Relaxed structures from a DFT study of O on As's site at the As core of the 90° Shockley partial in GaAs (F-43m)

They can include metastable forms and reference structures, such as a clean host or a free molecule. Learned potentials proposed many of the starting structures, and made any amorphous part.

The defect in the dipole's cell (As287Ga288O, charge +1), relaxed in r2SCAN:
576
Lattice="19.6274 -19.6999 0.0151 21.968 19.6999 -0.0305 0 0 16.0337" pbc="T T T"
As 10.975 -10.285 0.008
As 17.963 -10.256 0.004
As 24.877 -10.227 0.007
Ga 20.284 -9.433 0.006
Ga 27.18 -9.423 0.001
As 20.326 -6.975 0.012
As 27.203 -6.981 0.02
Ga 15.7 -6.151 0.003
Ga 29.504 -6.188 0.041
Ga 8.602 -6.134 0.008
Ga 22.645 -6.147 0.012
As 8.511 -3.668 0.011
As 15.828 -3.69 0.004
As 22.769 -3.69 0.018
Ga 18.191 -2.873 0.013
Ga 25.09 -2.855 0.013
As 18.529 -0.426 0.014
As 25.45 -0.415 -0.007
Ga 20.861 0.424 0.003
As 28.132 2.827 0.007
As 21.143 2.872 0.01
As 14.352 3.005 0.002
Ga 30.551 3.499 0.032
Ga 23.479 3.705 0.011
Ga 16.644 3.757 0.006
As 30.602 6.022 -0.001
As 16.709 6.191 0.009
As 23.585 6.161 0.006
Ga 19.008 6.994 0.003
Ga 25.916 6.972 0.009
As 12.128 9.431 -0.01
As 19.025 9.44 -0.001
As 25.95 9.434 -0.004
Ga 14.418 10.249 0.008
Ga 28.28 10.242 0
Ga 21.324 10.264 -0.009
As 14.379 12.696 0.025
As 21.283 12.72 -0.022
As 28.253 12.714 -0.016
Ga 23.586 13.54 -0.023
As 29.569 -3.748 0.057
As 3.459 -0.418 0.05
Ga 7.895 0.426 0.066
Ga 31.855 -2.955 0.224
Ga 13.903 0.62 0.254
As 32.353 -0.574 0.617
Ga 11.627 0.619 1.335
As 34.634 -0.621 1.702
Ga 12.177 -6.071 1.944
As 12.238 -3.58 1.862
Ga 39.225 0.422 1.904
As 10.964 2.938 1.905
As 19.998 15.983 1.949
As 21.939 19.272 1.943
As 16.962 -16.823 1.975
Ga 19.268 -15.987 1.992
As 19.159 -13.536 2.001
As 26.039 -13.498 1.992
Ga 14.457 -12.759 2.002
Ga 21.463 -12.711 2.005
As 14.462 -10.273 2.002
As 21.434 -10.257 2.009
As 28.304 -10.251 2
Ga 30.613 -9.499 2.012
Ga 9.817 -9.416 2.016
Ga 16.795 -9.441 2.011
Ga 23.736 -9.427 2.014
As 30.606 -7.079 2.022
As 16.84 -6.97 2.021
As 23.766 -6.978 2.018
As 9.83 -6.917 2.007
Ga 19.178 -6.155 2.018
Ga 26.071 -6.166 2.019
As 5.028 -3.681 2.012
As 19.306 -3.693 2.03
As 26.16 -3.714 2.023
Ga 35.089 -3.021 1.975
Ga 21.648 -2.86 2.02
Ga 28.463 -2.92 2.041
Ga 14.677 -2.824 1.988
As 28.731 -0.467 2.008
As 21.952 -0.41 2.019
Ga 4.633 0.43 2.047
Ga 17.494 0.428 2.038
Ga 24.301 0.43 1.988
As 4.233 2.876 1.991
As 17.715 2.879 2.014
As 24.626 2.875 2.016
Ga 34.12 3.549 1.977
Ga 20.027 3.702 2.016
Ga 27 3.672 2.026
Ga 6.484 3.767 1.961
Ga 13.211 3.831 1.982
As 27.084 6.137 2.012
As 34.091 6.055 1.978
As 13.265 6.248 2.008
As 20.13 6.156 2.009
Ga 29.445 6.899 2.015
Ga 8.698 7.021 1.956
Ga 15.572 7.001 2.007
Ga 22.442 6.985 2.01
As 15.572 9.438 2.007
As 22.475 9.444 1.999
As 29.468 9.398 1.997
Ga 17.869 10.246 2
Ga 24.791 10.265 1.999
As 17.826 12.692 1.984
As 24.764 12.728 1.985
Ga 20.112 13.529 1.977
Ga 27.084 13.552 1.991
Ga 22.279 16.816 1.955
Ga 32.891 -6.295 2.101
Ga 7.346 -2.811 2.054
As 15.186 -0.403 2.073
As 31.687 2.725 2.112
As 32.852 -3.877 2.211
As 7.024 -0.353 2.195
Ga 31.014 0.33 2.424
As 11.762 -0.368 3.673
Ga 35.679 0.402 3.804
Ga 11.175 -2.771 3.918
As 38.074 -0.432 3.875
Ga 37.74 3.691 3.949
Ga 9.854 3.815 3.938
Ga 18.85 16.818 3.95
As 20.427 -16.823 3.996
Ga 22.716 -15.987 4.007
As 15.67 -13.549 4
As 22.609 -13.539 4.01
Ga 17.99 -12.721 4.005
Ga 24.9 -12.713 4.01
As 10.981 -10.275 4.017
As 17.968 -10.261 4.011
As 24.861 -10.27 4.015
Ga 27.156 -9.471 4.009
Ga 13.303 -9.401 3.999
Ga 20.286 -9.439 4.014
As 20.326 -6.982 4.019
As 27.156 -7.041 4.021
As 13.325 -6.908 3.983
Ga 29.466 -6.328 4.024
Ga 22.64 -6.151 4.021
Ga 15.682 -6.118 4.022
Ga 8.674 -6.029 4.019
As 29.452 -3.918 4.023
As 36.238 -3.767 3.991
As 22.759 -3.696 4.026
As 15.779 -3.647 4.038
As 8.696 -3.513 4.023
Ga 3.787 -2.886 4.001
Ga 18.163 -2.853 4.031
Ga 25.076 -2.873 4.025
As 3.44 -0.428 3.999
As 25.338 -0.421 4.023
Ga 1.108 0.424 3.962
Ga 27.642 0.397 3.976
As 28.144 2.824 4.048
As 35.407 2.846 3.958
As 14.288 2.888 3.972
As 21.151 2.874 4.023
As 7.569 2.995 3.986
Ga 16.587 3.701 4.012
Ga 23.488 3.705 4.021
As 9.842 6.241 3.954
As 16.678 6.155 4.014
As 23.597 6.165 4.013
Ga 32.938 6.928 3.993
Ga 12.135 7.026 4.013
Ga 18.985 6.966 4.01
Ga 25.931 6.983 4.014
As 12.127 9.449 4.019
As 19.011 9.417 4
As 25.971 9.453 4.002
Ga 14.442 10.194 4.032
Ga 21.31 10.252 3.999
Ga 28.31 10.268 4
As 21.271 12.709 3.982
As 28.311 12.762 3.988
Ga 16.689 13.485 3.999
Ga 23.574 13.53 3.982
As 23.456 15.987 3.963
As 18.509 -0.406 4.087
Ga 14.066 0.422 4.067
Ga 20.867 0.425 4.053
Ga 30.57 3.592 4.106
As 30.597 6.079 4.06
As 14.427 12.616 4.059
Ga 31.669 -3.051 4.212
Ga 8.05 0.61 4.261
As 31.145 -0.657 4.756
Ga 10.317 0.612 5.349
As 28.872 -0.619 5.828
As 34.804 -0.485 5.868
Ga 39.25 0.421 5.888
As 10.94 2.933 5.92
As 21.979 19.283 5.939
As 16.953 -16.826 5.99
Ga 19.263 -15.994 6.003
As 19.155 -13.539 6.013
As 26.038 -13.497 6.027
Ga 14.505 -12.71 6.007
Ga 21.461 -12.718 6.018
As 21.429 -10.263 6.021
As 28.306 -10.251 6.014
As 14.485 -10.24 6.001
Ga 30.609 -9.474 6.04
Ga 9.819 -9.415 6.023
Ga 16.814 -9.426 6.014
Ga 23.731 -9.436 6.019
As 16.856 -6.964 6.014
As 23.757 -6.989 6.027
As 30.605 -7.048 6.049
As 9.83 -6.918 6.022
Ga 26.063 -6.195 6.028
Ga 12.175 -6.069 6.007
Ga 19.19 -6.15 6.023
As 26.133 -3.751 6.036
As 5.002 -3.704 6
As 19.318 -3.692 6.026
As 12.23 -3.574 6.006
Ga 28.435 -3.022 6.014
Ga 21.659 -2.861 6.035
Ga 35.088 -2.949 5.979
Ga 7.313 -2.833 6.006
Ga 4.471 0.432 6.027
As 4.225 2.886 5.999
As 17.695 2.874 6.023
As 24.625 2.882 6.034
Ga 13.232 3.735 5.983
Ga 20.018 3.693 6.022
Ga 26.989 3.688 6.028
Ga 34.239 3.678 6.01
Ga 6.491 3.767 6.016
As 27.08 6.15 6.026
As 34.154 6.142 5.995
As 13.253 6.179 6.005
As 20.123 6.151 6.017
Ga 8.702 7.014 5.975
Ga 15.556 6.969 6.024
Ga 22.437 6.978 6.014
As 15.574 9.407 6.038
As 22.469 9.437 6.004
As 29.463 9.422 6.019
Ga 17.872 10.222 6.006
Ga 24.786 10.255 6.003
As 17.844 12.666 5.99
As 24.752 12.717 5.988
Ga 20.12 13.528 5.986
Ga 27.072 13.534 5.983
As 20.014 15.986 5.958
Ga 22.293 16.823 5.967
Ga 32.907 -6.303 6.072
As 32.883 -3.879 6.122
Ga 14.643 -2.794 6.065
As 6.77 -0.412 6.093
As 21.992 -0.414 6.051
Ga 17.341 0.429 6.09
Ga 24.325 0.436 6.056
As 31.915 2.811 6.126
Ga 29.432 6.935 6.051
As 14.939 -0.34 6.207
Ga 32.58 0.436 6.383
As 10.187 -0.396 7.675
Ga 35.951 0.391 7.826
Ga 10.827 -2.795 7.918
As 38.244 -0.439 7.93
Ga 9.867 3.788 7.937
As 20.428 -16.822 8.01
Ga 22.717 -15.986 8.019
As 15.678 -13.535 8.015
As 22.619 -13.532 8.022
Ga 17.997 -12.709 8.021
Ga 24.901 -12.667 8.02
As 10.982 -10.271 8.03
As 17.97 -10.248 8.024
As 24.879 -10.226 8.025
Ga 13.313 -9.429 8.011
Ga 20.29 -9.428 8.027
Ga 27.183 -9.421 8.018
As 20.331 -6.969 8.032
As 27.208 -6.977 8.033
As 13.356 -6.95 7.992
Ga 29.513 -6.181 8.048
Ga 8.601 -6.132 8.025
Ga 15.705 -6.146 8.023
Ga 22.651 -6.144 8.035
As 36.251 -3.803 7.958
As 8.508 -3.666 8.028
As 15.834 -3.685 8.025
As 22.777 -3.684 8.041
Ga 3.813 -2.874 8.016
Ga 18.198 -2.868 8.038
Ga 25.103 -2.858 8.043
As 18.544 -0.421 8.042
As 25.554 -0.421 7.996
Ga 1.102 0.422 8.012
Ga 20.883 0.424 8.046
Ga 27.967 0.407 8.007
As 28.199 2.847 8.013
As 35.444 2.819 7.996
As 7.62 2.895 8
As 21.145 2.873 8.031
As 14.351 3.005 8.02
Ga 23.48 3.705 8.034
Ga 37.751 3.706 7.984
Ga 16.642 3.759 8.026
As 9.836 6.219 7.975
As 16.707 6.193 8.031
As 23.584 6.161 8.024
Ga 32.939 6.933 8.008
Ga 12.134 7.001 8.008
Ga 19.005 6.996 8.021
Ga 25.916 6.969 8.028
As 12.128 9.432 8.022
As 19.023 9.441 8.017
As 25.949 9.434 8.013
Ga 14.431 10.216 8.044
Ga 28.276 10.25 8.015
Ga 21.322 10.266 8.008
As 21.283 12.722 7.995
As 28.25 12.719 7.999
Ga 16.697 13.46 7.988
Ga 23.586 13.542 7.994
As 23.475 16.001 7.978
Ga 18.865 16.797 7.965
As 29.576 -3.729 8.053
As 3.458 -0.418 8.07
Ga 7.89 0.426 8.081
Ga 30.619 3.542 8.124
As 30.615 6.052 8.051
As 14.409 12.651 8.075
Ga 31.907 -3.04 8.173
Ga 13.9 0.62 8.273
As 32.498 -0.661 8.622
Ga 11.624 0.619 9.35
As 34.762 -0.634 9.691
As 12.237 -3.577 9.879
As 10.963 2.939 9.923
As 16.979 -16.82 10.008
Ga 19.28 -15.982 10.018
As 19.166 -13.531 10.023
As 26.043 -13.49 10.011
Ga 14.464 -12.76 10.021
Ga 21.47 -12.704 10.025
As 14.466 -10.272 10.021
As 21.443 -10.251 10.028
As 28.309 -10.234 10.021
Ga 30.613 -9.466 10.037
Ga 9.818 -9.409 10.037
Ga 16.799 -9.438 10.03
Ga 23.745 -9.418 10.033
As 16.846 -6.966 10.04
As 23.782 -6.968 10.038
As 9.83 -6.912 10.026
Ga 26.088 -6.151 10.037
Ga 12.177 -6.068 9.962
Ga 19.186 -6.15 10.039
As 5.025 -3.678 10.031
As 26.187 -3.701 10.047
Ga 35.143 -3.045 9.975
Ga 21.669 -2.852 10.05
Ga 14.676 -2.823 10.006
As 22.026 -0.407 10.043
Ga 24.416 0.419 10.032
Ga 39.259 0.428 9.969
As 4.234 2.88 10.009
As 17.714 2.881 10.031
As 24.644 2.872 10.028
Ga 34.141 3.536 10.015
Ga 20.025 3.706 10.034
Ga 27.015 3.655 10.041
Ga 6.486 3.773 9.979
Ga 13.21 3.83 10
As 34.1 6.047 9.999
As 27.09 6.129 10.024
As 13.266 6.247 10.029
As 20.128 6.16 10.026
Ga 29.437 6.932 10.038
Ga 8.701 7.034 9.976
Ga 15.574 6.997 10.036
Ga 22.439 6.988 10.026
As 15.577 9.432 10.048
As 22.473 9.446 10.016
As 29.463 9.421 10.017
Ga 17.872 10.244 10.022
Ga 24.79 10.267 10.015
As 17.833 12.689 10.011
As 24.762 12.73 10.002
Ga 20.118 13.525 10.001
Ga 27.082 13.556 10.008
As 20.007 15.979 9.981
Ga 22.286 16.815 9.982
As 21.962 19.274 9.984
As 30.607 -7.034 10.051
Ga 32.899 -6.282 10.122
As 19.322 -3.687 10.051
Ga 28.492 -2.909 10.065
Ga 7.344 -2.81 10.072
As 28.879 -0.476 10.098
As 15.184 -0.402 10.09
Ga 4.631 0.434 10.067
Ga 17.491 0.429 10.055
As 32.891 -3.851 10.208
As 7.023 -0.352 10.213
As 31.732 2.647 10.186
Ga 31.219 0.167 10.497
As 11.758 -0.368 11.688
Ga 11.172 -2.77 11.935
As 38.052 -0.438 11.911
Ga 35.635 0.363 11.883
As 20.438 -16.817 12.022
Ga 22.726 -15.975 12.028
As 15.667 -13.556 12.021
As 22.623 -13.525 12.029
Ga 17.988 -12.721 12.025
Ga 24.913 -12.689 12.029
As 10.982 -10.28 12.033
As 17.97 -10.261 12.029
As 24.887 -10.239 12.034
Ga 13.301 -9.404 12.017
Ga 20.291 -9.434 12.033
Ga 27.184 -9.414 12.029
As 20.339 -6.975 12.037
As 27.209 -6.969 12.041
As 13.325 -6.91 12
Ga 15.681 -6.119 12.04
Ga 22.657 -6.139 12.042
Ga 8.673 -6.027 12.036
As 36.236 -3.769 12.024
As 22.796 -3.684 12.049
As 8.695 -3.512 12.04
Ga 3.788 -2.885 12.024
Ga 18.165 -2.853 12.045
As 3.447 -0.426 12.026
Ga 1.118 0.428 12
As 35.418 2.817 11.986
As 14.289 2.887 11.988
As 21.154 2.874 12.033
As 7.572 2.998 12.003
Ga 16.588 3.7 12.03
Ga 23.492 3.702 12.033
Ga 37.744 3.685 11.978
Ga 9.855 3.82 11.954
As 9.844 6.248 11.971
As 16.681 6.152 12.037
As 23.597 6.164 12.025
Ga 32.936 6.922 12.009
Ga 12.136 7.036 12.029
Ga 18.986 6.969 12.029
Ga 25.93 6.98 12.023
As 19.013 9.419 12.023
As 12.127 9.461 12.035
As 25.97 9.452 12.014
Ga 21.312 10.253 12.019
Ga 28.304 10.28 12.019
As 21.274 12.709 12.007
As 28.308 12.77 12.006
Ga 16.688 13.488 12.021
Ga 23.576 13.53 12.003
As 23.458 15.987 11.989
Ga 18.848 16.817 11.979
Ga 29.515 -6.182 12.053
As 29.557 -3.733 12.069
As 15.78 -3.648 12.053
Ga 25.124 -2.852 12.066
Ga 31.773 -2.743 12.118
O 31.771 -0.784 12.087
As 18.516 -0.406 12.094
As 25.491 -0.411 12.074
Ga 14.061 0.422 12.083
Ga 20.879 0.424 12.052
As 28.153 2.836 12.068
Ga 30.547 3.612 12.107
As 30.595 6.091 12.058
Ga 14.435 10.221 12.059
As 14.414 12.651 12.095
Ga 27.871 0.379 12.159
Ga 8.051 0.613 12.276
Ga 10.319 0.614 13.369
As 34.551 -0.51 13.864
Ga 32.014 0.127 13.851
Ga 39.22 0.414 13.923
As 10.942 2.935 13.935
As 16.955 -16.829 14.014
Ga 19.264 -15.991 14.023
As 19.158 -13.536 14.031
As 26.043 -13.49 14.044
Ga 14.469 -12.749 14.022
Ga 21.465 -12.709 14.034
As 14.468 -10.268 14.016
As 21.441 -10.252 14.037
As 28.311 -10.237 14.029
Ga 30.609 -9.45 14.049
Ga 9.817 -9.417 14.037
Ga 16.801 -9.442 14.029
Ga 23.745 -9.414 14.035
As 16.85 -6.976 14.029
As 23.788 -6.962 14.045
As 9.83 -6.92 14.038
Ga 19.185 -6.156 14.037
Ga 12.174 -6.071 14.022
Ga 26.099 -6.14 14.049
As 5.005 -3.704 14.02
As 19.317 -3.697 14.038
As 12.229 -3.575 14.021
Ga 21.659 -2.863 14.043
Ga 35.058 -2.922 13.995
Ga 7.316 -2.833 14.024
As 21.988 -0.416 14.048
Ga 4.481 0.436 14.048
Ga 24.324 0.429 14.042
As 31.807 2.655 14.038
As 4.232 2.89 14.018
As 17.697 2.87 14.038
As 24.62 2.879 14.043
Ga 34.157 3.576 14.001
Ga 13.234 3.735 13.997
Ga 20.02 3.692 14.034
Ga 26.979 3.695 14.047
Ga 6.497 3.773 14.034
As 34.113 6.071 14.006
As 13.255 6.179 14.017
As 20.125 6.15 14.032
As 27.075 6.155 14.037
Ga 8.706 7.026 13.99
Ga 15.555 6.976 14.041
Ga 22.44 6.976 14.028
As 22.472 9.435 14.021
As 29.46 9.425 14.03
Ga 17.87 10.229 14.026
Ga 24.789 10.252 14.018
As 17.837 12.673 14.015
As 24.755 12.715 14.006
Ga 20.116 13.531 14.007
Ga 27.073 13.534 14.004
As 20.005 15.988 13.987
Ga 22.285 16.824 13.99
As 21.96 19.283 13.964
As 30.595 -7.02 14.063
Ga 32.86 -6.185 14.069
As 26.223 -3.69 14.066
As 32.807 -3.729 14.122
Ga 14.641 -2.795 14.079
Ga 28.529 -2.839 14.083
As 29.169 -0.469 14.091
As 6.778 -0.411 14.111
Ga 17.338 0.427 14.096
Ga 29.427 6.939 14.054
As 15.572 9.417 14.054
As 14.936 -0.341 14.219
As 10.191 -0.396 15.693
Ga 35.771 0.356 15.815
Ga 10.829 -2.797 15.935
As 38.125 -0.438 15.921
As 20.43 -16.823 16.026
Ga 22.718 -15.986 16.036
As 15.661 -13.548 16.029
As 22.619 -13.532 16.037
Ga 17.983 -12.717 16.034
Ga 24.9 -12.668 16.036
Ga 13.305 -9.439 16.023
As 13.351 -6.958 16.006
As 36.209 -3.784 15.986
Ga 3.814 -2.875 16.033
Ga 1.103 0.421 16.024
Ga 27.83 0.38 15.955
As 35.398 2.803 15.996
As 7.623 2.895 16.016
Ga 37.715 3.691 15.989
Ga 9.87 3.788 15.952
As 9.837 6.22 15.987
Ga 32.923 6.914 16.011
Ga 12.137 7.001 16.017
Ga 16.676 13.48 16.004
As 23.476 15.999 15.994
Ga 18.827 16.808 15.98
